Relaxed structures: Im-3m W(110) on F-43m BAs(111)A

11 cells of W(110) on 8 of BAs(111)A, with [3-3-1] along [10-1]; the film is strained by +4.3% and −2.2% in the plane and −0.6% along its normal. The learned potential PET-MAD placed the film on the substrate, for up to three pairs of terminations. DFT then relaxed up to 6 Å on each side of the interface, with the rest of the substrate held and the rest of the film rigid, and the same atoms of each slab alone.

The interface (As64B64W66), relaxed in r2SCAN+rVV10:
194
Lattice="6.7606 0 0 0 11.7097 0 0 0 48" pbc="T T F"
B 6.76 1.955 7.261
B 3.38 7.81 7.261
As 3.384 3.907 7.729
As 0.004 9.762 7.729
As 1.657 1.001 8.015
As 5.11 0.999 8.01
As 0.003 3.866 8.018
As 1.73 6.854 8.01
As 5.038 6.856 8.015
As 3.383 9.721 8.018
B 3.383 2.045 8.612
B 1.773 4.835 8.611
B 4.994 4.836 8.612
B 0.003 7.9 8.612
B 1.613 10.69 8.612
B 5.154 10.69 8.611
B 0.006 1.957 9.014
B 3.386 7.812 9.014
As 3.384 1.963 10.743
As 1.699 4.877 10.743
As 5.066 4.878 10.744
As 0.004 7.818 10.743
As 1.685 10.733 10.744
As 5.08 10.732 10.743
As 0.002 1.953 10.953
As 3.382 7.808 10.953
B 3.382 0.001 11.445
B 0.002 5.855 11.445
B 1.716 2.942 11.491
B 5.048 2.944 11.491
B 3.382 5.826 11.491
B 1.667 8.799 11.491
B 5.096 8.797 11.491
B 0.002 11.681 11.491
As 0 0 13.548
As 3.38 0 13.548
As 1.69 2.927 13.548
As 5.07 2.927 13.548
As 0 5.855 13.548
As 3.38 5.855 13.548
As 1.69 8.782 13.548
As 5.07 8.782 13.548
B 1.69 0.976 14.238
B 5.07 0.976 14.238
B 0 3.903 14.238
B 3.38 3.903 14.238
B 1.69 6.831 14.238
B 5.07 6.831 14.238
B 0 9.758 14.238
B 3.38 9.758 14.238
As 1.69 0.976 16.308
As 5.07 0.976 16.308
As 0 3.903 16.308
As 3.38 3.903 16.308
As 1.69 6.831 16.308
As 5.07 6.831 16.308
As 0 9.758 16.308
As 3.38 9.758 16.308
B 0 1.952 16.998
B 3.38 1.952 16.998
B 1.69 4.879 16.998
B 5.07 4.879 16.998
B 0 7.807 16.998
B 3.38 7.807 16.998
B 1.69 10.734 16.998
B 5.07 10.734 16.998
As 0 1.952 19.068
As 3.38 1.952 19.068
As 1.69 4.879 19.068
As 5.07 4.879 19.068
As 0 7.807 19.068
As 3.38 7.807 19.068
As 1.69 10.734 19.068
As 5.07 10.734 19.068
B 0 0 19.758
B 3.38 0 19.758
B 1.69 2.927 19.758
B 5.07 2.927 19.758
B 0 5.855 19.758
B 3.38 5.855 19.758
B 1.69 8.782 19.758
B 5.07 8.782 19.758
As 0 0 21.828
As 3.38 0 21.828
As 1.69 2.927 21.828
As 5.07 2.927 21.828
As 0 5.855 21.828
As 3.38 5.855 21.828
As 1.69 8.782 21.828
As 5.07 8.782 21.828
B 1.69 0.976 22.518
B 5.07 0.976 22.518
B 0 3.903 22.518
B 3.38 3.903 22.518
B 1.69 6.831 22.518
B 5.07 6.831 22.518
B 0 9.758 22.518
B 3.38 9.758 22.518
As 1.686 6.837 24.539
As 1.671 0.981 24.604
As 5.064 0.962 24.64
As 3.374 3.901 24.582
As 6.739 3.903 24.63
As 5.08 6.833 24.566
As 0.027 9.768 24.568
As 3.404 9.767 24.611
B 1.696 4.901 25.216
B 0.018 7.832 25.202
B 3.377 7.788 25.184
B 6.745 1.945 25.331
B 3.346 1.952 25.283
B 5.03 4.898 25.281
B 1.702 10.745 25.278
B 5.129 10.697 25.319
As 3.351 7.698 27.204
As 1.794 4.967 27.27
As 0.041 7.775 27.262
As 3.317 1.942 27.407
As 5.074 4.907 27.385
As 5.182 10.709 27.445
As 1.699 10.776 27.377
As 6.718 1.883 27.496
B 0.063 5.841 27.895
B 4.981 2.949 28.048
B 5.016 8.493 28.026
B 1.841 8.793 28.016
B 3.474 11.622 27.987
B 1.497 3.173 28.081
W 0.071 11.652 29.321
W 3.86 4.277 29.747
W 4.361 1.052 29.835
W 1.375 5.3 29.796
W 5.652 6.31 29.823
W 3.194 7.503 29.751
W 1.943 2.056 29.892
W 6.298 3.126 29.913
W 0.695 8.514 29.944
W 5.03 9.643 29.893
W 2.53 10.653 29.889
W 2.235 0.485 32.029
W 6.566 1.569 31.998
W 4.103 2.653 31.999
W 1.68 3.716 32.017
W 5.952 4.78 31.983
W 3.479 5.847 31.983
W 1.035 6.899 32.004
W 5.299 7.963 32.029
W 2.864 9.025 32.025
W 0.399 10.113 32.03
W 4.737 11.206 32.019
W 4.405 1.057 34.22
W 1.952 2.116 34.227
W 6.256 3.176 34.221
W 3.805 4.248 34.218
W 1.335 5.304 34.227
W 5.636 6.374 34.22
W 3.175 7.434 34.229
W 0.714 8.503 34.227
W 5.021 9.568 34.232
W 2.571 10.631 34.225
W 0.106 11.698 34.236
W 2.257 0.519 36.447
W 6.56 1.584 36.447
W 4.101 2.649 36.447
W 1.643 3.713 36.447
W 5.945 4.778 36.447
W 3.487 5.842 36.447
W 1.028 6.907 36.447
W 5.33 7.971 36.447
W 2.872 9.036 36.447
W 0.414 10.1 36.447
W 4.716 11.165 36.447
W 4.41 1.05 38.662
W 1.951 2.114 38.662
W 6.253 3.179 38.662
W 3.795 4.243 38.662
W 1.337 5.308 38.662
W 5.639 6.372 38.662
W 3.18 7.437 38.662
W 0.722 8.501 38.662
W 5.024 9.566 38.662
W 2.566 10.63 38.662
W 0.107 11.695 38.662
W 2.256 0.517 40.792
W 6.558 1.581 40.792
W 4.1 2.646 40.792
W 1.641 3.71 40.792
W 5.944 4.775 40.792
W 3.485 5.839 40.792
W 1.027 6.904 40.792
W 5.329 7.968 40.792
W 2.871 9.033 40.792
W 0.412 10.097 40.792
W 4.714 11.162 40.792

The strained slab of Im-3m W(110) alone (W66), relaxed in r2SCAN+rVV10:
66
Lattice="6.7606 0 0 0 11.7097 0 0 0 24" pbc="T T F"
W 0.113 0.003 6.529
W 4.416 1.068 6.529
W 1.957 2.131 6.529
W 6.259 3.196 6.529
W 3.801 4.261 6.529
W 1.342 5.324 6.529
W 5.644 6.389 6.529
W 3.186 7.454 6.529
W 0.728 8.518 6.529
W 5.03 9.583 6.529
W 2.571 10.648 6.529
W 2.263 0.536 8.669
W 6.566 1.6 8.67
W 4.107 2.665 8.669
W 1.649 3.729 8.669
W 5.951 4.794 8.67
W 3.493 5.858 8.669
W 1.034 6.923 8.669
W 5.336 7.987 8.669
W 2.878 9.052 8.669
W 0.419 10.116 8.67
W 4.722 11.181 8.67
W 0.112 0.004 10.889
W 4.415 1.068 10.889
W 1.956 2.132 10.889
W 6.258 3.197 10.889
W 3.8 4.262 10.889
W 1.341 5.326 10.889
W 5.644 6.391 10.889
W 3.185 7.455 10.889
W 0.727 8.52 10.889
W 5.029 9.584 10.889
W 2.571 10.649 10.889
W 2.263 0.536 13.111
W 6.566 1.601 13.111
W 4.107 2.666 13.111
W 1.649 3.73 13.111
W 5.951 4.795 13.111
W 3.493 5.859 13.111
W 1.034 6.923 13.111
W 5.336 7.988 13.111
W 2.878 9.053 13.111
W 0.42 10.117 13.111
W 4.722 11.182 13.111
W 0.113 0.002 15.326
W 4.416 1.067 15.326
W 1.957 2.131 15.326
W 6.259 3.196 15.326
W 3.801 4.26 15.326
W 1.343 5.325 15.326
W 5.645 6.389 15.326
W 3.186 7.454 15.326
W 0.728 8.518 15.326
W 5.03 9.583 15.326
W 2.572 10.647 15.326
W 2.262 0.534 17.457
W 6.564 1.598 17.457
W 4.106 2.663 17.457
W 1.647 3.727 17.457
W 5.949 4.792 17.457
W 3.491 5.856 17.457
W 1.033 6.921 17.457
W 5.335 7.985 17.457
W 2.877 9.05 17.457
W 0.418 10.114 17.457
W 4.72 11.179 17.457
